Relaxed point defects in Zr7Ni8Sb4Sn4 (I-4m2)

Each is one defect in a periodic cell, named by the atoms that it adds and removes. Nearby atoms may have rearranged, and its site needn't be the most stable one. Unless it was free, the lattice is the bulk crystal's, which may come from another functional.

Ni in place of one Sb atom (Ni33Sb15Sn16Zr28, charge -2, atomic moments summing to 2.4 μB), loosely relaxed in r2SCAN+rVV10:
92
Lattice="-8.5649 -8.5649 0 8.5649 -8.5649 0 0 0 12.1379" pbc="T T T"
Sb -2.054 -15.071 0.01
Zr 0.09 -12.919 0.008
Sb 2.059 -10.618 0.012
Zr 4.283 -8.576 0.009
Ni -6.396 -6.403 0.001
Zr -4.407 -4.41 -0.001
Ni -2.149 -12.857 1.48
Ni 2.136 -12.797 1.526
Ni -2.224 -8.565 1.531
Ni 2.205 -8.551 1.549
Ni 6.344 -8.578 1.543
Ni -6.393 -8.544 1.505
Ni -2.169 -4.3 1.473
Ni 2.146 -4.282 1.474
Sn -0.007 -17.119 2.924
Zr 2.146 -14.965 2.919
Sn -0.015 -8.559 2.922
Sn -0.013 -12.837 3.048
Zr -6.428 -10.691 3.015
Zr -2.159 -10.694 3.024
Zr 2.141 -10.684 3.05
Zr 6.411 -10.704 3.026
Sn -4.304 -8.559 3.013
Sn 4.281 -8.563 3.036
Zr -2.172 -6.431 3.015
Zr 2.144 -6.427 3.033
Zr 6.42 -6.431 3.033
Sn -0.013 -4.285 3.024
Sn 4.276 -12.835 3.144
Sn 4.277 -4.281 3.13
Ni -4.291 -10.638 4.514
Ni 4.285 -10.631 4.538
Ni -4.293 -6.492 4.514
Ni 4.281 -6.487 4.528
Ni -0.007 -14.997 4.586
Ni -0.006 -10.691 4.601
Ni -0.003 -6.432 4.585
Ni 0 -2.134 4.585
Zr -4.287 -8.564 6.046
Zr 0.006 -12.856 6.089
Sb -2.225 -10.793 6.067
Sb 2.222 -10.794 6.081
Zr -8.557 -8.56 6.067
Zr 0.002 -8.568 6.067
Zr 4.287 -8.565 6.065
Sb -6.352 -6.355 6.066
Sb -2.227 -6.344 6.05
Sb 2.218 -6.348 6.067
Sb 6.346 -6.348 6.074
Zr 0.004 -4.283 6.07
Sb -2.216 -2.217 6.067
Sb 2.217 -2.22 6.061
Ni -6.431 -8.575 7.547
Ni -2.123 -8.574 7.533
Ni 2.135 -8.571 7.547
Ni 6.435 -8.568 7.55
Ni -2.068 -12.857 7.62
Ni 2.074 -12.861 7.62
Ni -2.063 -4.283 7.595
Ni 2.078 -4.286 7.606
Sn -4.269 -4.29 8.986
Sn 4.287 -4.29 9
Zr -2.12 -14.994 9.122
Sn 0.008 -12.869 9.121
Zr -2.126 -10.725 9.111
Zr 2.139 -10.739 9.119
Sn -4.272 -8.578 9.084
Sn 4.282 -8.577 9.107
Zr -2.116 -6.427 9.083
Zr 2.141 -6.422 9.103
Sn 0.002 -4.286 9.098
Zr -2.137 -2.155 9.109
Zr 2.138 -2.149 9.103
Sn -8.552 -8.575 9.208
Sn 0.009 -8.581 9.207
Zr -6.401 -6.422 9.214
Ni 0.024 -14.96 10.625
Ni 0.005 -10.789 10.601
Ni -4.231 -6.431 10.606
Ni 0.017 -6.364 10.584
Ni -0.009 -2.223 10.592
Ni -4.287 -10.716 10.651
Ni 4.269 -10.733 10.659
Ni 4.287 -6.421 10.66
Zr -4.274 -12.844 12.136
Sb -6.502 -10.623 12.123
Sb -2.069 -10.638 12.135
Zr -4.349 -8.478 12.125
Sb -2.053 -6.507 12.119
Sb 2.067 -6.5 12.135
Zr -0.008 -4.286 12.124
Sb -2.108 -2.109 12.135

Sn in place of one Ni atom (Ni31Sb16Sn17Zr28, charge -2), loosely relaxed in r2SCAN+rVV10:
92
Lattice="-8.5649 -8.5649 0 8.5649 -8.5649 0 0 0 12.1379" pbc="T T T"
Sb -2.068 -15.056 0.015
Sb 2.061 -15.062 0.034
Zr 4.283 -12.844 0.007
Sb -2.059 -10.62 0.003
Sb 2.063 -10.623 0.009
Zr -4.278 -8.566 0.019
Zr 4.278 -8.565 0.016
Sb -2.058 -6.511 0.003
Sb 2.063 -6.508 0.009
Zr 4.282 -4.286 0.007
Sb -2.067 -2.074 0.015
Sb 2.06 -2.068 0.032
Ni -2.147 -12.841 1.479
Ni 2.152 -12.838 1.479
Ni -6.345 -8.565 1.53
Ni -2.207 -8.566 1.542
Ni 2.206 -8.565 1.547
Ni 6.348 -8.565 1.521
Ni -2.147 -4.29 1.48
Ni 2.152 -4.293 1.479
Sn -8.559 -8.566 2.817
Sn 0.001 -8.566 2.928
Zr 2.134 -14.987 3.046
Sn 0 -12.828 3.022
Zr -2.137 -10.699 3.027
Zr 2.147 -10.693 3.038
Sn -4.289 -8.565 3.033
Sn 4.286 -8.565 3.04
Zr -2.136 -6.433 3.027
Zr 2.147 -6.438 3.038
Sn 0 -4.303 3.022
Zr 2.135 -2.144 3.046
Zr 6.429 -10.693 3.054
Zr 6.429 -6.438 3.055
Sn -4.277 -4.277 3.128
Sn 4.288 -4.29 3.127
Ni -4.23 -10.65 4.506
Ni 4.264 -10.649 4.523
Ni -4.23 -6.482 4.508
Ni 4.264 -6.483 4.523
Ni 0.026 -14.947 4.567
Ni -0.004 -10.687 4.585
Ni -0.004 -6.444 4.584
Ni 0.028 -2.184 4.566
Zr 8.229 -8.566 5.814
Sb 2.355 -14.616 5.982
Zr -4.254 -8.568 6.045
Sb 2.354 -2.513 5.982
Zr -0.004 -12.839 6.061
Sb -2.208 -10.783 6.066
Sb 2.214 -10.758 6.072
Zr 0.002 -8.565 6.073
Zr 4.297 -8.565 6.074
Sb 2.214 -6.373 6.072
Sb -2.208 -6.347 6.067
Sb 6.266 -6.268 6.079
Zr -0.002 -4.292 6.061
Sb -2.297 -2.298 6.078
Sn -6.753 -8.557 7.482
Ni -2.085 -12.831 7.616
Ni 2.085 -12.768 7.643
Ni -2.127 -8.565 7.551
Ni 2.127 -8.566 7.563
Ni 6.396 -8.564 7.607
Ni 2.085 -4.363 7.643
Ni -2.084 -4.3 7.617
Sn 4.297 -12.818 9.002
Sn 4.295 -4.313 9.002
Zr -2.15 -14.975 9.102
Sn -0.018 -12.826 9.101
Zr -2.135 -10.717 9.104
Zr 2.129 -10.69 9.122
Sn 4.267 -8.565 9.124
Zr -2.133 -6.413 9.105
Zr 2.128 -6.441 9.121
Sn -0.016 -4.302 9.101
Zr -2.149 -2.154 9.102
Zr 2.154 -14.844 9.189
Sn -4.211 -8.565 9.158
Sn -0.016 -8.565 9.213
Zr 2.156 -2.279 9.181
Sn 8.435 -8.566 9.47
Ni 0.008 -14.885 10.634
Ni -0.007 -10.759 10.605
Ni -0.005 -6.37 10.605
Ni 0.009 -2.245 10.634
Ni -4.273 -10.723 10.676
Ni 4.28 -10.715 10.672
Ni -4.27 -6.409 10.677
Ni 4.279 -6.415 10.672
Zr 0.001 -12.83 12.135
Zr 0 -4.301 12.135

Sn in place of one Ni atom (Ni31Sb16Sn17Zr28, charge -1, atomic moments summing to 0.8 μB), relaxed in r2SCAN+rVV10:
92
Lattice="-8.5649 -8.5649 0 8.5649 -8.5649 0 0 0 12.1379" pbc="T T T"
Sb -2.07 -15.055 0.015
Sb 2.06 -15.061 0.036
Zr 0.002 -12.827 -0.001
Zr 4.282 -12.844 0.006
Sb -2.062 -10.621 0
Sb 2.061 -10.622 0.008
Zr -4.28 -8.565 0.023
Zr 4.279 -8.565 0.014
Sb -2.061 -6.51 0.001
Sb 2.061 -6.508 0.008
Zr 0.002 -4.303 -0.001
Zr 4.282 -4.286 0.006
Sb -2.069 -2.074 0.015
Sb 2.06 -2.069 0.034
Ni -2.147 -12.841 1.476
Ni 2.152 -12.838 1.481
Ni -6.347 -8.566 1.533
Ni -2.207 -8.566 1.541
Ni 2.207 -8.565 1.546
Ni 6.347 -8.565 1.52
Ni -2.147 -4.29 1.477
Ni 2.152 -4.293 1.48
Sn 0.002 -0.001 2.815
Sn 0.002 -8.566 2.927
Zr 2.133 -14.985 3.044
Sn -0.001 -12.829 3.024
Zr -2.135 -10.698 3.023
Zr 2.148 -10.694 3.038
Sn -4.287 -8.566 3.03
Sn 4.286 -8.565 3.036
Zr -2.135 -6.433 3.023
Zr 2.149 -6.437 3.038
Sn -0.001 -4.302 3.024
Zr 2.133 -2.147 3.045
Zr 6.427 -10.693 3.052
Zr 6.427 -6.438 3.052
Sn -4.277 -4.277 3.128
Sn 4.288 -4.289 3.128
Ni -4.228 -10.647 4.504
Ni 4.267 -10.645 4.527
Ni -4.228 -6.485 4.505
Ni 4.267 -6.485 4.527
Ni 0.021 -14.951 4.569
Ni -0.004 -10.686 4.587
Ni -0.003 -6.445 4.587
Ni 0.021 -2.18 4.568
Zr 8.26 -8.566 5.827
Sb 2.356 -14.622 5.974
Zr -4.252 -8.567 6.036
Sb 2.355 -2.508 5.975
Zr 0 -12.838 6.063
Sb -2.209 -10.785 6.064
Sb 2.211 -10.755 6.071
Sb 6.277 -10.847 6.081
Zr -0.003 -8.565 6.073
Zr 4.296 -8.565 6.069
Sb 2.211 -6.375 6.071
Sb -2.209 -6.346 6.064
Sb 6.279 -6.284 6.081
Zr 0.001 -4.292 6.062
Sn -6.729 -8.558 7.526
Ni -2.141 -8.565 7.548
Ni -2.082 -12.833 7.611
Ni 2.084 -12.771 7.64
Ni 2.124 -8.566 7.56
Ni 6.405 -8.565 7.602
Ni 2.083 -4.36 7.64
Ni -2.082 -4.298 7.611
Sn 4.298 -12.818 8.998
Sn 4.296 -4.313 8.999
Zr -2.149 -14.972 9.105
Sn -0.019 -12.822 9.101
Zr -2.137 -10.719 9.103
Zr 2.129 -10.69 9.123
Sn 4.271 -8.565 9.118
Zr -2.136 -6.411 9.104
Zr 2.129 -6.441 9.122
Sn -0.019 -4.307 9.1
Zr -2.149 -2.158 9.105
Zr 2.149 -14.827 9.197
Sn -4.218 -8.565 9.16
Sn -0.017 -8.566 9.211
Zr 2.15 -2.297 9.192
Sn 8.42 -8.565 9.487
Ni 0.004 -14.88 10.636
Ni -0.008 -10.759 10.603
Ni -0.007 -6.371 10.603
Ni 0.006 -2.25 10.635
Ni -4.274 -10.721 10.673
Ni 4.28 -10.715 10.668
Ni -4.273 -6.41 10.674
Ni 4.279 -6.415 10.668

Sb in place of one Ni atom (Ni31Sb17Sn16Zr28, charge -1), loosely relaxed in r2SCAN+rVV10:
92
Lattice="-8.5649 -8.5649 0 8.5649 -8.5649 0 0 0 12.1379" pbc="T T T"
Sb -2.055 -15.058 0.008
Zr -4.272 -12.849 0.014
Sb -6.484 -10.636 0.011
Sb -2.049 -10.625 0.01
Sb 2.07 -10.626 0.015
Zr -4.258 -8.566 0.036
Zr 4.279 -8.566 0.015
Sb -6.485 -6.494 0.012
Sb -2.049 -6.506 0.011
Sb 2.069 -6.505 0.015
Zr -4.272 -4.28 0.014
Zr 0.014 -4.297 -0.001
Sb -2.053 -2.071 0.007
Ni -2.14 -12.847 1.478
Ni 2.162 -12.84 1.483
Ni -6.334 -8.566 1.525
Ni 2.211 -8.566 1.55
Ni 6.344 -8.565 1.517
Ni -2.139 -4.284 1.479
Ni 2.162 -4.29 1.483
Ni -2.198 -8.566 1.556
Sn -8.554 -8.566 2.759
Sn 0.008 -8.566 2.935
Zr 2.136 -14.989 3.046
Sn 0.002 -12.823 3.018
Zr -2.13 -10.694 3.032
Zr 2.147 -10.696 3.042
Zr 6.423 -10.7 3.042
Sn 4.285 -8.566 3.037
Zr -2.129 -6.437 3.032
Zr 2.147 -6.435 3.042
Zr 6.422 -6.431 3.042
Sn 0.003 -4.308 3.019
Zr 2.138 -2.142 3.046
Sn -4.272 -12.847 3.13
Sn -4.286 -8.565 3.066
Sn -4.272 -4.284 3.13
Ni -4.228 -10.645 4.513
Ni 4.264 -10.646 4.52
Ni -4.225 -6.486 4.512
Ni 4.264 -6.485 4.52
Ni 0.006 -14.943 4.551
Ni 0.001 -10.687 4.591
Ni 0.002 -6.444 4.591
Ni 0.009 -2.189 4.553
Zr 8.074 -8.567 5.699
Sb 2.398 -14.538 5.959
Sb 2.394 -2.586 5.964
Zr -0.003 -12.84 6.062
Sb 6.234 -10.889 6.087
Sb -2.215 -10.76 6.077
Sb 2.211 -10.758 6.08
Zr 0.007 -8.565 6.079
Zr 4.282 -8.565 6.073
Sb -2.213 -6.372 6.076
Sb 2.211 -6.372 6.08
Sb 6.235 -6.244 6.088
Zr -0.003 -4.291 6.063
Zr -4.357 -8.566 6.164
Sb -6.979 -8.555 7.37
Ni -2.081 -12.82 7.624
Ni -2.101 -8.566 7.555
Ni 2.13 -8.565 7.566
Ni 6.371 -8.566 7.607
Ni -2.082 -4.312 7.623
Ni 2.094 -12.761 7.655
Ni 2.092 -4.37 7.655
Sn -4.277 -4.277 9.019
Sn 4.286 -4.289 9.018
Zr -2.156 -14.953 9.104
Sn 0.011 -12.842 9.099
Zr -6.379 -10.739 9.105
Zr -2.117 -10.715 9.117
Zr 2.135 -10.687 9.13
Sn 4.269 -8.565 9.128
Zr -6.379 -6.385 9.11
Zr -2.117 -6.415 9.117
Zr 2.135 -6.444 9.129
Sn 0.01 -4.287 9.1
Zr -2.155 -2.178 9.103
Sn -4.16 -8.565 9.194
Sn -0.007 -8.565 9.22
Sn 8.369 -8.567 9.529
Ni 0.024 -14.891 10.623
Ni 0.007 -10.767 10.611
Ni 0.007 -6.363 10.611
Ni 0.026 -2.24 10.623
Ni -4.259 -10.736 10.698
Ni 4.29 -10.718 10.676
Ni -4.258 -6.394 10.701
Ni 4.289 -6.412 10.677
Zr 0.014 -12.833 12.136

Sb in place of one Ni atom (Ni31Sb17Sn16Zr28, charge -3), loosely relaxed in r2SCAN+rVV10:
92
Lattice="-8.5649 -8.5649 0 8.5649 -8.5649 0 0 0 12.1379" pbc="T T T"
Zr -4.264 -12.852 0.01
Sb -2.044 -10.621 0.005
Sb 2.077 -10.624 0.006
Zr -4.258 -8.565 0.035
Zr 4.287 -8.565 0.007
Sb -2.044 -6.508 0.006
Sb 2.076 -6.506 0.006
Zr -4.264 -4.277 0.01
Ni -2.135 -12.844 1.478
Ni 2.165 -12.837 1.479
Ni -6.327 -8.565 1.516
Ni 2.215 -8.564 1.541
Ni 6.344 -8.565 1.508
Ni -2.135 -4.285 1.478
Ni 2.165 -4.293 1.479
Ni -2.192 -8.565 1.553
Sn -8.55 -8.564 2.747
Sn 0.014 -8.564 2.931
Sn 0.007 -12.823 3.015
Zr -6.424 -10.704 3.037
Zr -2.125 -10.695 3.03
Zr 2.15 -10.697 3.033
Zr 6.425 -10.697 3.038
Sn 4.284 -8.565 3.034
Zr -6.423 -6.425 3.036
Zr -2.125 -6.434 3.029
Zr 2.15 -6.432 3.034
Zr 6.425 -6.432 3.038
Sn 0.006 -4.306 3.015
Sn -4.267 -12.846 3.129
Sn -4.279 -8.565 3.074
Sn -4.267 -4.283 3.129
Ni 0.01 -14.937 4.533
Ni -4.212 -10.652 4.504
Ni 4.256 -10.647 4.511
Ni -4.212 -6.477 4.504
Ni 4.256 -6.482 4.511
Ni 0.009 -2.192 4.533
Ni 0.01 -10.683 4.587
Ni 0.01 -6.446 4.588
Zr 8.027 -8.564 5.673
Sb 2.397 -14.561 5.943
Sb 2.398 -2.569 5.943
Sb -2.334 -14.767 6.063
Zr 0.003 -12.842 6.058
Sb -2.212 -10.755 6.071
Sb 2.217 -10.76 6.075
Zr 0.009 -8.564 6.073
Zr 4.305 -8.565 6.07
Sb -2.212 -6.374 6.072
Sb 2.217 -6.369 6.075
Zr 0.002 -4.287 6.058
Sb -2.335 -2.362 6.064
Zr -4.387 -8.563 6.182
Sb -7.037 -8.567 7.325
Ni -2.096 -8.565 7.549
Ni -2.072 -12.808 7.622
Ni 2.1 -12.774 7.643
Ni 2.138 -8.565 7.554
Ni 6.366 -8.565 7.599
Ni 2.1 -4.355 7.643
Ni -2.072 -4.321 7.623
Sn -4.269 -12.848 9.018
Sn -4.27 -4.281 9.018
Zr -2.144 -14.982 9.088
Sn 0.021 -12.859 9.098
Zr -6.372 -10.683 9.081
Zr -2.11 -10.714 9.114
Zr 2.142 -10.696 9.12
Sn 4.261 -8.565 9.128
Zr -6.371 -6.448 9.078
Zr -2.111 -6.416 9.114
Zr 2.142 -6.433 9.12
Sn 0.02 -4.271 9.098
Zr -2.144 -2.147 9.088
Sn -4.155 -8.565 9.207
Sn 0.006 -8.565 9.211
Sn 8.392 -8.564 9.617
Ni 0.025 -14.874 10.644
Ni 0.016 -10.765 10.602
Ni 0.015 -6.365 10.602
Ni 0.026 -2.256 10.644
Ni -4.241 -10.743 10.705
Ni 4.291 -10.719 10.672
Ni -4.242 -6.387 10.705
Ni 4.291 -6.411 10.672
Sb -2.052 -15.053 12.136
Zr 0.016 -12.828 12.136
Sb -6.475 -10.641 12.136
Sb -6.475 -6.489 12.135
Zr 0.016 -4.301 12.136
Sb -2.052 -2.077 12.136

Sb in place of one Sn atom (Ni64Sb33Sn31Zr56, charge +1), relaxed in r2SCAN+rVV10:
184
Lattice="-17.1298 0 0 0 -17.1298 0 -8.5649 -8.5649 12.1379" pbc="T T T"
Zr -12.855 -17.128 0.016
Zr -4.272 -17.128 0.016
Sb -10.628 -15.071 0
Sb -6.503 -15.073 0.001
Zr -12.844 -12.843 0
Zr -4.285 -12.842 0.001
Sb -15.07 -10.622 0.002
Sb -10.625 -10.623 0.002
Sb -6.506 -10.623 0.003
Sb -2.061 -10.623 0.002
Zr -12.845 -8.563 0.012
Zr -4.283 -8.563 0.012
Sb -15.069 -6.508 0.001
Sb -10.626 -6.504 0.003
Sb -6.506 -6.506 0.004
Sb -2.062 -6.506 0.001
Zr -12.843 -4.283 0
Zr -4.286 -4.284 0
Sb -10.627 -2.057 0
Sb -6.503 -2.056 0.001
Ni -10.78 -17.128 1.546
Ni -6.347 -17.129 1.548
Ni -14.978 -12.845 1.48
Ni -10.714 -12.846 1.476
Ni -6.416 -12.846 1.477
Ni -2.152 -12.845 1.479
Ni -14.918 -8.564 1.548
Ni -10.772 -8.564 1.545
Ni -6.356 -8.564 1.546
Ni -2.21 -8.564 1.546
Ni -14.978 -4.281 1.48
Ni -10.714 -4.28 1.477
Ni -6.416 -4.28 1.478
Ni -2.152 -4.281 1.479
Ni -14.944 -17.129 1.56
Ni -2.183 -17.129 1.559
Sb -17.129 -17.128 2.948
Sn -8.564 -17.129 2.928
Sn -17.129 -8.563 2.931
Sn -8.564 -8.564 2.932
Zr -10.711 -19.265 3.035
Zr -6.419 -19.266 3.035
Sn -12.848 -17.131 3.041
Sn -4.281 -17.13 3.042
Zr -14.965 -14.973 3.033
Zr -10.711 -14.993 3.034
Zr -6.419 -14.991 3.034
Zr -2.165 -14.975 3.033
Sn -17.131 -12.844 3.032
Sn -8.566 -12.846 3.036
Zr -14.979 -10.695 3.037
Zr -10.711 -10.695 3.036
Zr -6.419 -10.696 3.037
Zr -2.152 -10.694 3.037
Sn -12.844 -8.566 3.037
Sn -4.284 -8.566 3.038
Zr -14.978 -6.431 3.037
Zr -10.711 -6.432 3.036
Zr -6.419 -6.43 3.036
Zr -2.152 -6.433 3.037
Sn -17.131 -4.286 3.032
Sn -8.566 -4.284 3.036
Zr -14.965 -2.155 3.033
Zr -2.165 -2.153 3.032
Sn -12.84 -12.84 3.138
Sn -4.29 -12.84 3.139
Sn -12.841 -4.291 3.139
Sn -4.29 -4.291 3.14
Ni -12.847 -19.207 4.525
Ni -4.283 -19.207 4.525
Ni -12.848 -15.053 4.524
Ni -4.282 -15.053 4.524
Ni -12.847 -10.639 4.529
Ni -4.283 -10.639 4.529
Ni -12.846 -6.492 4.528
Ni -4.283 -6.492 4.528
Ni -8.564 -19.261 4.591
Ni -17.129 -19.238 4.576
Ni -17.13 -15.018 4.577
Ni -8.565 -14.997 4.591
Ni -17.13 -10.7 4.592
Ni -8.565 -10.696 4.593
Ni -17.13 -6.427 4.593
Ni -8.565 -6.432 4.594
Zr -17.129 -21.402 6.073
Zr -8.563 -21.412 6.078
Sb -19.357 -19.351 6.071
Sb -10.786 -19.353 6.07
Sb -6.345 -19.351 6.069
Sb -14.904 -19.35 6.07
Zr -17.129 -17.128 6.095
Zr -12.841 -17.13 6.062
Zr -8.564 -17.128 6.069
Zr -4.288 -17.129 6.062
Sb -19.357 -14.908 6.071
Sb -14.904 -14.909 6.07
Sb -10.786 -14.906 6.069
Sb -6.344 -14.907 6.069
Zr -17.129 -12.853 6.073
Zr -8.564 -12.844 6.078
Sb -19.351 -10.789 6.071
Sb -14.91 -10.787 6.07
Sb -10.786 -10.788 6.07
Sb -6.345 -10.786 6.07
Zr -17.129 -8.563 6.069
Zr -12.847 -8.564 6.06
Zr -8.564 -8.563 6.07
Zr -4.282 -8.564 6.06
Sb -19.351 -6.34 6.07
Sb -14.909 -6.341 6.07
Sb -10.786 -6.341 6.07
Sb -6.344 -6.343 6.069
Ni -19.26 -17.128 7.548
Ni -15 -17.128 7.547
Ni -10.698 -17.128 7.546
Ni -6.433 -17.128 7.545
Ni -19.263 -8.563 7.547
Ni -14.997 -8.564 7.546
Ni -10.698 -8.563 7.546
Ni -6.432 -8.564 7.546
Ni -19.2 -21.408 7.611
Ni -15.057 -21.408 7.61
Ni -10.636 -21.411 7.615
Ni -6.49 -21.411 7.613
Ni -19.2 -12.849 7.612
Ni -15.057 -12.849 7.61
Ni -10.637 -12.847 7.614
Ni -6.49 -12.847 7.613
Sn -21.412 -21.411 9
Sn -12.846 -21.411 9
Sn -21.412 -12.846 9
Sn -12.846 -12.846 9
Zr -19.265 -23.546 9.104
Zr -14.995 -23.545 9.104
Zr -10.697 -23.547 9.1
Zr -6.432 -23.546 9.1
Sn -17.129 -21.414 9.104
Sn -8.563 -21.412 9.106
Zr -19.264 -19.276 9.109
Zr -14.997 -19.277 9.108
Zr -10.699 -19.274 9.105
Zr -6.432 -19.276 9.104
Sn -21.413 -17.13 9.105
Sn -12.849 -17.13 9.105
Zr -19.264 -14.98 9.109
Zr -14.996 -14.979 9.109
Zr -10.699 -14.982 9.104
Zr -6.431 -14.98 9.104
Sn -17.129 -12.848 9.104
Sn -8.564 -12.849 9.105
Zr -19.265 -10.711 9.104
Zr -14.996 -10.713 9.104
Zr -10.698 -10.71 9.099
Zr -6.432 -10.712 9.1
Sn -21.414 -8.565 9.106
Sn -12.848 -8.565 9.106
Sn -17.13 -17.13 9.221
Sn -8.565 -17.131 9.206
Sn -17.13 -8.566 9.207
Sn -8.565 -8.565 9.206
Ni -17.13 -23.488 10.596
Ni -8.565 -23.488 10.599
Ni -17.13 -19.34 10.597
Ni -8.565 -19.336 10.595
Ni -17.13 -14.92 10.598
Ni -8.565 -14.924 10.596
Ni -17.13 -10.772 10.595
Ni -8.565 -10.772 10.598
Ni -21.415 -23.546 10.664
Ni -12.844 -23.546 10.664
Ni -21.412 -19.279 10.663
Ni -12.848 -19.279 10.663
Ni -21.411 -14.979 10.661
Ni -12.848 -14.979 10.661
Ni -21.415 -10.712 10.666
Ni -12.844 -10.712 10.665
Sb -23.635 -23.629 12.136
Sb -10.627 -23.627 12.135
Zr -17.129 -21.413 12.129
Zr -8.565 -21.406 12.125
Zr -8.564 -12.852 12.123
Zr -17.129 -12.846 12.129
Sb -23.636 -10.629 12.136
Sb -10.625 -10.63 12.135
